Relaxed structures: Fm-3m SrF2(110) on Fd-3m Ca2Nb2O7(110)

3 cells of SrF2(110) on 1 of Ca2Nb2O7(110), with [1-1-2] along [1-10]; the film is strained by +4.1% and +4.1% in the plane and −3.5% along its normal. The learned potential PET-MAD placed the film on the substrate, for up to three pairs of terminations. DFT then relaxed up to 6 Å on each side of the interface, with the rest of the substrate held and the rest of the film rigid, and the same atoms of each slab alone.

The strained slab of Fm-3m SrF2(110) alone (54 F and 27 Sr atoms), relaxed in r2SCAN+rVV10:
81
Lattice="7.3645 0 0 0 10.415 0 0 0 28.8" pbc="T T F"
F 5.449 0.024 6.56
F 3.229 1.591 6.556
F 0.539 3.493 6.559
F 5.683 5.066 6.555
F 2.994 6.966 6.559
F 0.774 8.537 6.554
Sr 5.569 2.54 6.686
Sr 0.658 6.013 6.685
Sr 3.112 9.483 6.686
Sr 1.883 2.541 8.407
Sr 4.337 6.013 8.405
Sr 6.793 9.484 8.406
F 6.828 1.655 8.515
F 4.311 3.429 8.515
F 1.917 5.126 8.516
F 6.766 6.903 8.515
F 4.373 8.595 8.516
F 1.855 10.372 8.517
F 3.14 1.657 10.454
Sr 5.565 2.541 10.494
F 0.635 3.427 10.454
F 5.593 5.129 10.453
Sr 0.656 6.013 10.494
F 3.088 6.898 10.455
F 0.685 8.601 10.454
Sr 3.11 9.483 10.494
F 5.543 10.37 10.454
F 6.824 1.655 12.433
Sr 1.884 2.543 12.433
F 4.31 3.432 12.432
F 1.914 5.127 12.433
Sr 4.339 6.015 12.433
F 6.764 6.903 12.432
F 4.369 8.598 12.433
Sr 6.793 9.486 12.433
F 1.855 10.375 12.432
F 3.142 1.655 14.402
Sr 5.566 2.543 14.402
F 0.628 3.432 14.401
F 5.596 5.127 14.402
Sr 0.656 6.015 14.402
F 3.082 6.903 14.401
F 0.687 8.598 14.402
Sr 3.111 9.486 14.402
F 5.537 10.375 14.401
F 6.824 1.655 16.371
Sr 1.884 2.543 16.371
F 4.31 3.432 16.37
F 1.914 5.127 16.371
Sr 4.339 6.015 16.371
F 6.764 6.903 16.37
F 4.369 8.598 16.371
Sr 6.793 9.486 16.371
F 1.855 10.375 16.37
F 3.14 1.657 18.348
Sr 5.566 2.543 18.31
F 0.636 3.425 18.349
F 5.595 5.128 18.348
Sr 0.657 6.015 18.31
F 3.091 6.897 18.349
F 0.685 8.6 18.348
Sr 3.112 9.487 18.31
F 5.546 10.368 18.349
F 6.825 1.654 20.285
F 4.31 3.43 20.286
F 1.915 5.126 20.285
F 6.765 6.902 20.286
F 4.37 8.598 20.285
F 1.855 10.374 20.286
Sr 1.883 2.541 20.392
Sr 4.337 6.012 20.392
Sr 6.792 9.484 20.392
Sr 5.567 2.539 22.116
Sr 0.657 6.01 22.116
Sr 3.112 9.482 22.116
F 5.449 0.022 22.243
F 3.23 1.594 22.246
F 0.54 3.493 22.243
F 5.685 5.066 22.246
F 2.995 6.965 22.243
F 0.775 8.537 22.246
